Relaxed crystal structures

KMn4AsTe3 (I4mm), relaxed in r2SCAN+rVV10:
{"group": "I4mm", "cell": {"a": 4.271, "c": 26.493}, "sites": [["Mn", "4b", 0, 0.5, 0], ["Mn", "4b", 0, 0.5, 0.2712], ["As", "2a", 0, 0, 0.0529], ["Te", "2a", 0, 0, 0.4362], ["Te", "2a", 0, 0, 0.2066], ["Te", "2a", 0, 0, 0.8334], ["K", "2a", 0, 0, 0.6152]]}

KMn4AsTe3 (Amm2), relaxed in r2SCAN+rVV10:
{"group": "Amm2", "cell": {"a": 6.102, "b": 6, "c": 14.858}, "sites": [["Mn", "8f", 0.2419, 0.2413, 0], ["As", "2a", 0, 0, 0.0955], ["Te", "2b", 0.5, 0, 0.6082], ["Te", "2b", 0.5, 0, 0.886], ["Te", "2a", 0, 0, 0.3855], ["K", "2a", 0, 0, 0.7374]]}

K2Mn4GeTe3 (Amm2), relaxed in r2SCAN+rVV10:
{"group": "Amm2", "cell": {"a": 6.134, "b": 6.122, "c": 14.589}, "sites": [["Mn", "8f", 0.2325, 0.2337, 0], ["Ge", "2a", 0, 0, 0.1041], ["Te", "2b", 0.5, 0, 0.6022], ["Te", "2b", 0.5, 0, 0.8831], ["Te", "2a", 0, 0, 0.3824], ["K", "2a", 0, 0, 0.7347], ["K", "2b", 0.5, 0, 0.2352]]}

Ba2Mn4As2Te3 (I4/mmm), relaxed in r2SCAN+rVV10:
{"group": "I4/mmm", "cell": {"a": 4.196, "c": 34.349}, "sites": [["Te", "2a", 0, 0, 0], ["Ba", "4e", 0, 0, 0.4384], ["As", "4e", 0, 0, 0.116], ["Mn", "8g", 0, 0.5, 0.1585], ["Te", "4e", 0, 0, 0.292]]}

NaMn4AsTe3 (P4mm), relaxed in r2SCAN+rVV10:
{"group": "P4mm", "cell": {"a": 6.096, "c": 6.847}, "sites": [["Mn", "4d", 0.249, 0.249, 0], ["As", "1a", 0, 0, 0.1832], ["Te", "1b", 0.5, 0.5, 0.2428], ["Te", "2c", 0.5, 0, 0.7492], ["Na", "1a", 0, 0, 0.5895]]}

RbMn4AsTe3 (Amm2), relaxed in r2SCAN+rVV10:
{"group": "Amm2", "cell": {"a": 6.13, "b": 6.028, "c": 15.236}, "sites": [["Mn", "8f", 0.2416, 0.2408, 0], ["As", "2a", 0, 0, 0.0925], ["Te", "2b", 0.5, 0, 0.6046], ["Te", "2b", 0.5, 0, 0.8891], ["Te", "2a", 0, 0, 0.3892], ["Rb", "2a", 0, 0, 0.739]]}
